Relaxed point defects in Er2Ni2Mg (P4/mbm)

Each is one defect in a periodic cell, named by the atoms that it adds and removes. Nearby atoms may have rearranged, and its site needn't be the most stable one. Unless it was free, the lattice is the bulk crystal's, which may come from another functional.

One interstitial H atom (Er8HMg4Ni8), relaxed in r2SCAN with the lattice free:
21
Lattice="0 0.0001 -7.3457 -7.2391 -0.0001 18.3643 0 7.2393 -18.3642" pbc="T T T"
Ni -0.846 4.574 -14.636
Er -2.395 6.097 -12.863
Ni -0.846 4.574 -11.09
Ni -4.526 6.447 -11.09
Er -1.364 2.489 -9.19
Er -2.441 5.929 -9.19
Mg -0.003 0.051 -7.354
Ni -4.526 6.447 -7.29
Mg -3.623 3.671 -7.173
Er -1.196 2.443 -5.517
Mg -3.623 3.67 -3.862
Mg -0.003 0.051 -3.681
H -3.623 3.67 -1.844
Er -5.882 4.852 -1.844
Ni -2.719 0.894 0.056
Er -4.85 1.243 1.829
Er -6.05 4.898 1.829
Ni -2.719 0.894 3.601
Ni -6.399 2.767 3.601
Er -4.804 1.411 5.502
Ni -6.399 2.767 7.402
